Relaxed structures from a DFT study of Al on Mo's site at the 1/2⟨111⟩ edge dislocation in Mo (Im-3m)

They can include metastable forms and reference structures, such as a clean host or a free molecule. Learned potentials proposed many of the starting structures, and made any amorphous part.

The defect in the dipole's cell (AlMo608), relaxed in PBEsol with the first 428 atoms held:
609
Lattice="39.4671 0 0 0.48 30.9928 -2.5555 0 0 7.6665" pbc="T T T"
Mo 0.737 15.525 -1.279
Mo 19.166 15.548 -1.276
Mo 3.352 15.666 -1.283
Mo 16.553 15.688 -1.271
Mo 5.978 15.79 -1.285
Mo 13.926 15.808 -1.269
Mo 8.623 15.868 -1.281
Mo 11.278 15.875 -1.274
Mo 3.249 20.169 -1.292
Mo 16.651 20.191 -1.264
Mo 5.921 20.255 -1.288
Mo 8.605 20.305 -1.281
Mo 11.294 20.31 -1.274
Mo 13.979 20.27 -1.267
Mo 19.516 24.539 -1.283
Mo 39.84 24.508 -1.276
Mo 3.116 24.606 -1.279
Mo 16.776 24.633 -1.279
Mo 5.853 24.684 -1.278
Mo 8.585 24.732 -1.278
Mo 11.314 24.739 -1.277
Mo 14.043 24.704 -1.277
Mo 22.545 28.731 -1.287
Mo 36.798 28.696 -1.271
Mo 39.632 28.833 -1.274
Mo 19.711 28.874 -1.284
Mo 2.982 28.958 -1.275
Mo 16.897 29.002 -1.282
Mo 5.782 29.067 -1.276
Mo 8.563 29.141 -1.276
Mo 14.105 29.103 -1.283
Mo 11.332 29.156 -1.281
Mo 7.921 9.15 -0.061
Mo 0.536 0.027 -0.001
Mo 17.433 0.123 -0.001
Mo 3.369 0.162 -0.002
Mo 6.193 0.287 -0.003
Mo 14.602 0.259 -0.001
Mo 8.998 0.365 -0.001
Mo 11.792 0.355 -0.001
Mo 26 4.092 0.002
Mo 28.751 4.053 -0.001
Mo 31.499 4.063 -0.003
Mo 34.255 4.121 -0.004
Mo 23.237 4.174 0.003
Mo 37.024 4.211 -0.005
Mo 0.342 4.321 -0.009
Mo 20.457 4.281 0.006
Mo 3.151 4.448 -0.015
Mo 17.654 4.41 0.012
Mo 6.005 4.602 -0.018
Mo 14.806 4.567 0.015
Mo 11.882 4.737 0
Mo 8.942 4.756 -0.001
Mo 26.061 8.509 -0.007
Mo 28.769 8.474 -0.003
Mo 31.477 8.481 0.001
Mo 34.185 8.527 0.005
Mo 23.36 8.578 -0.009
Mo 36.887 8.604 0.007
Mo 20.668 8.673 -0.008
Mo 39.581 8.703 0.005
Mo 2.783 8.817 0
Mo 17.996 8.785 -0.003
Mo 15.368 8.926 0.015
Mo 5.402 8.957 -0.021
Mo 10.372 9.237 0.008
Mo 20.845 13.179 -0.012
Mo 39.395 13.207 0.009
Mo 2.541 13.349 0.006
Mo 18.233 13.32 -0.008
Mo 5.145 13.5 0.004
Mo 15.631 13.474 -0.004
Mo 7.76 13.626 0.002
Mo 13.021 13.609 -0.001
Mo 10.391 13.67 0
Mo 2.426 17.883 -0.013
Mo 18.353 17.864 0.012
Mo 5.066 17.995 -0.012
Mo 15.719 17.981 0.014
Mo 7.724 18.072 -0.007
Mo 10.396 18.096 0.002
Mo 13.065 18.064 0.01
Mo 2.286 22.367 -0.008
Mo 15.813 22.448 0.007
Mo 18.508 22.36 0.006
Mo 4.986 22.452 -0.007
Mo 7.693 22.509 -0.004
Mo 10.401 22.529 0.001
Mo 13.109 22.507 0.004
Mo 21.483 26.634 -0.013
Mo 38.8 26.642 0.008
Mo 2.124 26.756 0.004
Mo 18.688 26.756 -0.007
Mo 4.898 26.854 0.002
Mo 7.657 26.924 0.001
Mo 10.407 26.95 0
Mo 13.156 26.926 -0.003
Mo 15.914 26.857 -0.004
Mo 30.145 30.628 -0.002
Mo 27.348 30.669 -0.003
Mo 32.944 30.681 0
Mo 24.531 30.783 -0.001
Mo 35.763 30.797 -0.001
Mo 21.696 30.924 -0.001
Mo 38.594 30.931 -0.001
Mo 12.836 9.119 0.058
Mo 4.847 6.682 1.25
Mo 7.726 6.818 1.226
Mo 30.587 1.847 1.276
Mo 25.041 1.926 1.281
Mo 27.819 1.855 1.279
Mo 33.362 1.905 1.274
Mo 22.242 2.038 1.281
Mo 36.157 2.006 1.274
Mo 38.969 2.127 1.272
Mo 19.421 2.17 1.283
Mo 2.33 2.26 1.269
Mo 16.58 2.319 1.285
Mo 5.179 2.408 1.269
Mo 8.033 2.543 1.271
Mo 13.721 2.477 1.281
Mo 10.875 2.571 1.279
Mo 25.12 6.316 1.276
Mo 27.85 6.268 1.276
Mo 30.578 6.262 1.276
Mo 33.309 6.298 1.277
Mo 22.385 6.396 1.278
Mo 36.044 6.367 1.277
Mo 19.643 6.496 1.283
Mo 38.785 6.46 1.275
Mo 2.066 6.567 1.267
Mo 16.886 6.612 1.296
Mo 14.068 6.742 1.31
Mo 11.056 6.852 1.3
Mo 22.534 10.842 1.262
Mo 38.594 10.906 1.29
Mo 1.764 11.03 1.288
Mo 19.887 10.957 1.265
Mo 17.268 11.093 1.27
Mo 4.369 11.178 1.281
Mo 14.681 11.264 1.281
Mo 6.945 11.353 1.271
Mo 12.107 11.42 1.286
Mo 9.524 11.462 1.274
Mo 1.608 15.573 1.275
Mo 17.425 15.642 1.284
Mo 4.225 15.71 1.271
Mo 6.857 15.822 1.271
Mo 14.804 15.772 1.287
Mo 9.509 15.879 1.276
Mo 12.163 15.86 1.284
Mo 1.477 20.097 1.264
Mo 4.138 20.201 1.263
Mo 14.872 20.248 1.29
Mo 17.538 20.157 1.291
Mo 6.814 20.276 1.27
Mo 9.502 20.311 1.276
Mo 12.19 20.302 1.284
Mo 1.288 24.542 1.279
Mo 4.029 24.635 1.277
Mo 17.689 24.604 1.276
Mo 6.765 24.704 1.276
Mo 9.495 24.739 1.278
Mo 12.223 24.732 1.278
Mo 14.953 24.684 1.278
Mo 23.495 28.68 1.269
Mo 37.745 28.743 1.284
Mo 20.653 28.828 1.27
Mo 1.106 28.876 1.282
Mo 3.917 28.997 1.28
Mo 17.833 28.961 1.272
Mo 6.712 29.097 1.28
Mo 12.255 29.145 1.275
Mo 15.033 29.074 1.272
Mo 9.486 29.154 1.278
Mo 37.95 4.246 2.55
Mo 1.275 4.361 2.545
Mo 4.096 4.495 2.539
Mo 6.971 4.659 2.537
Mo 26.964 8.493 2.55
Mo 21.564 8.639 2.547
Mo 24.26 8.552 2.547
Mo 6.254 9.014 2.521
Mo 8.748 9.203 2.507
Mo 19.102 13.271 2.546
Mo 3.303 17.923 2.542
Mo 5.95 18.025 2.544
Mo 3.185 22.398 2.547
Mo 5.887 22.475 2.549
Mo 19.617 26.718 2.547
Mo 1.48 0.072 2.554
Mo 18.378 0.075 2.554
Mo 4.312 0.206 2.554
Mo 15.544 0.216 2.554
Mo 7.13 0.321 2.553
Mo 12.727 0.331 2.556
Mo 9.93 0.373 2.554
Mo 24.16 4.143 2.558
Mo 26.917 4.074 2.557
Mo 29.666 4.051 2.554
Mo 32.417 4.078 2.552
Mo 35.176 4.148 2.552
Mo 21.386 4.243 2.561
Mo 18.592 4.365 2.566
Mo 15.761 4.51 2.57
Mo 12.871 4.684 2.567
Mo 9.923 4.78 2.555
Mo 29.671 8.472 2.554
Mo 32.38 8.492 2.558
Mo 35.087 8.55 2.561
Mo 37.787 8.635 2.562
Mo 1.008 8.739 2.56
Mo 18.882 8.746 2.551
Mo 3.665 8.86 2.552
Mo 16.235 8.876 2.562
Mo 13.665 9.045 2.599
Mo 11.18 9.222 2.593
Mo 0.801 13.253 2.564
Mo 3.409 13.399 2.561
Mo 16.498 13.422 2.551
Mo 6.015 13.547 2.559
Mo 13.892 13.569 2.553
Mo 8.635 13.652 2.557
Mo 11.269 13.661 2.556
Mo 16.6 17.945 2.569
Mo 13.952 18.041 2.567
Mo 8.614 18.086 2.55
Mo 11.287 18.092 2.56
Mo 16.712 22.421 2.562
Mo 8.596 22.52 2.553
Mo 11.304 22.526 2.557
Mo 14.012 22.491 2.56
Mo 39.732 26.682 2.562
Mo 3.05 26.791 2.558
Mo 16.837 26.826 2.55
Mo 5.819 26.882 2.557
Mo 8.574 26.938 2.556
Mo 11.323 26.948 2.554
Mo 14.074 26.907 2.552
Mo 28.282 30.645 2.554
Mo 31.076 30.636 2.555
Mo 25.472 30.74 2.554
Mo 33.881 30.716 2.556
Mo 36.706 30.841 2.555
Mo 22.642 30.876 2.555
Mo 39.539 30.976 2.555
Mo 28.742 1.844 3.833
Mo 25.969 1.896 3.836
Mo 31.511 1.86 3.83
Mo 34.292 1.935 3.829
Mo 23.177 1.997 3.836
Mo 37.092 2.045 3.829
Mo 20.364 2.124 3.837
Mo 0.443 2.17 3.827
Mo 3.277 2.308 3.824
Mo 17.53 2.267 3.84
Mo 14.674 2.425 3.839
Mo 6.132 2.458 3.825
Mo 8.98 2.568 3.826
Mo 11.822 2.555 3.837
Mo 26.031 6.296 3.831
Mo 28.759 6.262 3.831
Mo 31.488 6.269 3.831
Mo 34.22 6.318 3.832
Mo 23.297 6.366 3.832
Mo 36.957 6.397 3.832
Mo 0.233 6.494 3.828
Mo 20.558 6.461 3.835
Mo 2.987 6.605 3.816
Mo 17.809 6.572 3.845
Mo 5.788 6.724 3.801
Mo 8.73 6.847 3.791
Mo 36.823 10.834 3.845
Mo 20.767 10.916 3.819
Mo 39.476 10.945 3.845
Mo 18.138 11.045 3.824
Mo 2.636 11.076 3.842
Mo 5.231 11.236 3.833
Mo 15.54 11.203 3.832
Mo 7.805 11.399 3.826
Mo 12.967 11.376 3.841
Mo 10.387 11.468 3.835
Mo 2.48 15.62 3.828
Mo 18.296 15.595 3.837
Mo 15.679 15.732 3.841
Mo 5.101 15.752 3.825
Mo 7.739 15.848 3.828
Mo 13.045 15.837 3.841
Mo 10.394 15.881 3.835
Mo 2.362 20.134 3.819
Mo 18.423 20.121 3.846
Mo 5.028 20.23 3.821
Mo 15.762 20.221 3.846
Mo 7.709 20.293 3.827
Mo 10.398 20.313 3.834
Mo 13.085 20.288 3.841
Mo 2.202 24.575 3.833
Mo 18.602 24.572 3.83
Mo 4.942 24.661 3.832
Mo 7.675 24.72 3.832
Mo 10.405 24.741 3.833
Mo 13.133 24.72 3.833
Mo 15.864 24.66 3.832
Mo 35.848 28.646 3.84
Mo 21.598 28.781 3.825
Mo 38.689 28.789 3.839
Mo 2.045 28.918 3.836
Mo 18.771 28.919 3.827
Mo 4.851 29.034 3.835
Mo 15.964 29.04 3.828
Mo 7.638 29.122 3.835
Mo 13.179 29.128 3.829
Mo 10.409 29.159 3.832
Mo 15.018 6.695 3.86
Mo 12.106 6.833 3.881
Mo 19.324 0.027 5.11
Mo 2.425 0.117 5.11
Mo 5.254 0.248 5.109
Mo 16.488 0.17 5.109
Mo 8.065 0.348 5.109
Mo 13.663 0.298 5.111
Mo 10.86 0.369 5.109
Mo 25.081 4.116 5.113
Mo 27.834 4.061 5.111
Mo 30.582 4.054 5.108
Mo 33.335 4.097 5.107
Mo 22.313 4.207 5.115
Mo 36.099 4.179 5.106
Mo 19.526 4.322 5.119
Mo 38.878 4.283 5.103
Mo 2.211 4.403 5.099
Mo 5.047 4.546 5.093
Mo 16.71 4.458 5.126
Mo 13.843 4.626 5.127
Mo 7.948 4.712 5.099
Mo 10.895 4.772 5.108
Mo 25.16 8.528 5.103
Mo 27.866 8.482 5.106
Mo 30.574 8.474 5.11
Mo 33.283 8.508 5.114
Mo 22.462 8.607 5.102
Mo 35.988 8.576 5.117
Mo 19.774 8.708 5.104
Mo 38.685 8.668 5.117
Mo 1.898 8.776 5.114
Mo 17.114 8.829 5.112
Mo 4.54 8.907 5.101
Mo 14.512 8.981 5.139
Mo 7.095 9.082 5.061
Mo 9.574 9.234 5.087
Mo 19.972 13.224 5.099
Mo 38.521 13.163 5.121
Mo 1.672 13.3 5.119
Mo 4.277 13.45 5.115
Mo 17.365 13.37 5.104
Mo 14.762 13.523 5.107
Mo 6.886 13.59 5.114
Mo 12.146 13.64 5.111
Mo 9.513 13.667 5.112
Mo 1.55 17.84 5.099
Mo 17.478 17.906 5.124
Mo 4.184 17.96 5.098
Mo 14.837 18.013 5.123
Mo 6.836 18.051 5.101
Mo 9.504 18.094 5.109
Mo 12.177 18.081 5.118
Mo 1.388 22.334 5.103
Mo 4.085 22.426 5.103
Mo 17.611 22.392 5.118
Mo 6.79 22.494 5.105
Mo 9.499 22.527 5.11
Mo 12.207 22.519 5.113
Mo 14.913 22.471 5.117
Mo 1.196 26.72 5.116
Mo 20.548 26.677 5.101
Mo 3.974 26.824 5.113
Mo 17.761 26.792 5.105
Mo 6.739 26.905 5.112
Mo 9.491 26.947 5.111
Mo 12.239 26.94 5.108
Mo 14.993 26.884 5.107
Mo 29.214 30.631 5.111
Mo 26.411 30.701 5.109
Mo 32.009 30.654 5.112
Mo 23.587 30.829 5.11
Mo 34.821 30.755 5.111
Mo 37.65 30.886 5.111
Mo 20.75 30.972 5.11
Mo 12.011 9.179 5.168
Mo 6.746 6.771 6.35
Mo 29.665 1.842 6.388
Mo 26.895 1.872 6.391
Mo 32.435 1.88 6.385
Mo 24.11 1.959 6.391
Mo 35.223 1.969 6.385
Mo 21.304 2.08 6.392
Mo 38.03 2.085 6.383
Mo 1.385 2.214 6.382
Mo 18.477 2.218 6.394
Mo 4.227 2.357 6.38
Mo 15.628 2.372 6.396
Mo 7.084 2.505 6.384
Mo 12.77 2.521 6.391
Mo 9.927 2.575 6.386
Mo 24.209 6.34 6.387
Mo 26.94 6.28 6.386
Mo 29.668 6.26 6.387
Mo 32.398 6.281 6.387
Mo 35.132 6.341 6.387
Mo 21.472 6.427 6.389
Mo 37.871 6.428 6.387
Mo 1.149 6.53 6.381
Mo 18.727 6.533 6.397
Mo 3.913 6.644 6.367
Mo 15.956 6.653 6.412
Mo 13.098 6.794 6.433
Mo 9.837 6.851 6.375
Mo 21.649 10.878 6.373
Mo 37.71 10.868 6.401
Mo 0.888 10.987 6.401
Mo 19.011 11 6.377
Mo 3.505 11.125 6.396
Mo 16.403 11.146 6.383
Mo 6.089 11.297 6.385
Mo 13.826 11.325 6.396
Mo 8.665 11.438 6.381
Mo 11.248 11.452 6.396
Al 29.683 19.523 -1.281
Mo 27.07 19.623 -1.292
Mo 32.297 19.603 -1.269
Mo 24.531 19.795 -1.281
Mo 34.838 19.769 -1.277
Mo 37.441 19.928 -1.289
Mo 21.927 19.954 -1.27
Mo 0.591 20.057 -1.291
Mo 19.309 20.082 -1.266
Mo 27.966 24.159 -1.338
Mo 25.06 24.303 -1.307
Mo 22.266 24.426 -1.293
Mo 37.087 24.397 -1.263
Mo 28.254 28.441 -1.284
Mo 31.095 28.431 -1.272
Mo 33.943 28.545 -1.272
Mo 25.403 28.572 -1.285
Mo 31.361 24.146 -1.221
Mo 34.286 24.278 -1.248
Mo 28.786 12.912 -0.006
Mo 31.459 12.917 0.003
Mo 26.122 12.963 -0.013
Mo 34.123 12.978 0.007
Mo 23.472 13.055 -0.014
Mo 36.767 13.081 0.011
Mo 28.797 17.318 0.008
Mo 26.179 17.431 0.003
Mo 31.419 17.381 -0.018
Mo 34.055 17.453 -0.001
Mo 23.576 17.58 0
Mo 36.658 17.608 -0.008
Mo 20.97 17.726 0.008
Mo 39.272 17.749 -0.009
Mo 28.88 21.795 -0.032
Mo 31.302 21.757 0.035
Mo 26.406 21.952 -0.044
Mo 33.805 22 0.035
Mo 23.839 22.119 -0.012
Mo 36.401 22.141 0.001
Mo 21.19 22.254 0.003
Mo 39.065 22.264 -0.005
Mo 30.154 26.213 -0.002
Mo 27.207 26.311 -0.018
Mo 33.107 26.345 0.018
Mo 24.313 26.489 -0.017
Mo 35.98 26.508 0.015
Mo 27.988 19.579 1.233
Mo 26.005 24.255 1.242
Mo 25.199 10.75 1.264
Mo 27.883 10.7 1.271
Mo 30.57 10.688 1.276
Mo 33.257 10.727 1.285
Mo 35.935 10.802 1.289
Mo 27.911 15.143 1.27
Mo 30.567 15.124 1.28
Mo 25.271 15.229 1.266
Mo 33.206 15.191 1.282
Mo 35.845 15.293 1.284
Mo 22.648 15.357 1.27
Mo 38.461 15.431 1.279
Mo 20.036 15.499 1.277
Mo 30.56 19.536 1.299
Mo 25.397 19.734 1.276
Mo 33.122 19.651 1.293
Mo 35.696 19.827 1.27
Mo 22.808 19.904 1.28
Mo 20.183 20.042 1.29
Mo 38.306 19.973 1.267
Mo 29.001 24.148 1.261
Mo 32.349 24.17 1.324
Mo 35.229 24.322 1.305
Mo 23.188 24.386 1.257
Mo 38.007 24.435 1.286
Mo 20.43 24.503 1.27
Mo 29.199 28.427 1.274
Mo 26.356 28.52 1.272
Mo 32.041 28.458 1.282
Mo 34.897 28.595 1.285
Mo 27.005 12.932 2.546
Mo 24.354 13.02 2.541
Mo 21.719 13.135 2.542
Mo 34.923 17.505 2.55
Mo 37.529 17.655 2.547
Mo 0.675 17.796 2.545
Mo 29.693 21.773 2.546
Mo 27.234 21.88 2.497
Mo 24.704 22.073 2.537
Mo 0.49 22.299 2.548
Mo 25.272 26.43 2.539
Mo 22.421 26.589 2.541
Mo 29.677 12.911 2.553
Mo 32.35 12.927 2.559
Mo 35.005 13.01 2.565
Mo 37.646 13.12 2.566
Mo 29.681 17.328 2.553
Mo 27.05 17.389 2.554
Mo 32.313 17.376 2.552
Mo 24.443 17.525 2.557
Mo 21.84 17.679 2.561
Mo 19.228 17.819 2.566
Mo 32.143 21.856 2.612
Mo 34.665 22.047 2.573
Mo 22.077 22.213 2.555
Mo 37.287 22.186 2.554
Mo 19.405 22.326 2.561
Mo 31.137 26.245 2.55
Mo 28.196 26.26 2.558
Mo 34.07 26.401 2.571
Mo 36.925 26.555 2.569
Mo 26.094 10.731 3.82
Mo 28.779 10.689 3.829
Mo 31.467 10.698 3.834
Mo 34.154 10.745 3.842
Mo 23.421 10.809 3.818
Mo 28.79 15.127 3.825
Mo 31.447 15.137 3.836
Mo 26.154 15.203 3.824
Mo 34.091 15.216 3.84
Mo 23.519 15.31 3.823
Mo 36.718 15.339 3.838
Mo 20.907 15.452 3.83
Mo 39.333 15.478 3.833
Mo 28.807 19.545 3.806
Mo 26.247 19.673 3.813
Mo 33.973 19.709 3.832
Mo 23.673 19.853 3.838
Mo 36.561 19.879 3.828
Mo 21.062 19.998 3.841
Mo 39.185 20.016 3.818
Mo 30.291 24.147 3.843
Mo 26.984 24.19 3.79
Mo 24.118 24.348 3.806
Mo 21.347 24.465 3.824
Mo 38.925 24.472 3.839
Mo 30.15 28.425 3.836
Mo 27.307 28.476 3.828
Mo 32.991 28.497 3.837
Mo 24.448 28.625 3.824
Mo 31.38 19.567 3.872
Mo 33.335 24.231 3.871
Mo 36.162 24.359 3.854
Mo 27.895 12.921 5.102
Mo 30.568 12.91 5.111
Mo 25.235 12.986 5.099
Mo 33.233 12.955 5.118
Mo 35.888 13.043 5.121
Mo 22.595 13.095 5.097
Mo 30.564 17.313 5.098
Mo 27.944 17.391 5.125
Mo 33.185 17.415 5.103
Mo 25.31 17.472 5.107
Mo 22.71 17.63 5.116
Mo 35.791 17.558 5.108
Mo 38.399 17.702 5.101
Mo 20.098 17.773 5.119
Mo 28.074 21.778 5.065
Mo 30.499 21.787 5.13
Mo 25.565 22.026 5.076
Mo 35.527 22.092 5.122
Mo 22.962 22.167 5.108
Mo 38.173 22.226 5.106
Mo 20.297 22.291 5.114
Mo 29.184 26.22 5.113
Mo 32.131 26.289 5.127
Mo 26.232 26.371 5.093
Mo 23.365 26.54 5.095
Mo 35.03 26.458 5.127
Mo 37.864 26.6 5.122
Mo 32.97 21.924 5.156
Mo 26.987 10.712 6.38
Mo 29.674 10.689 6.386
Mo 32.363 10.709 6.392
Mo 24.311 10.781 6.373
Mo 35.042 10.775 6.4
Mo 29.678 15.117 6.386
Mo 27.026 15.164 6.376
Mo 32.333 15.155 6.396
Mo 24.395 15.269 6.378
Mo 34.968 15.254 6.396
Mo 21.776 15.404 6.383
Mo 37.591 15.385 6.392
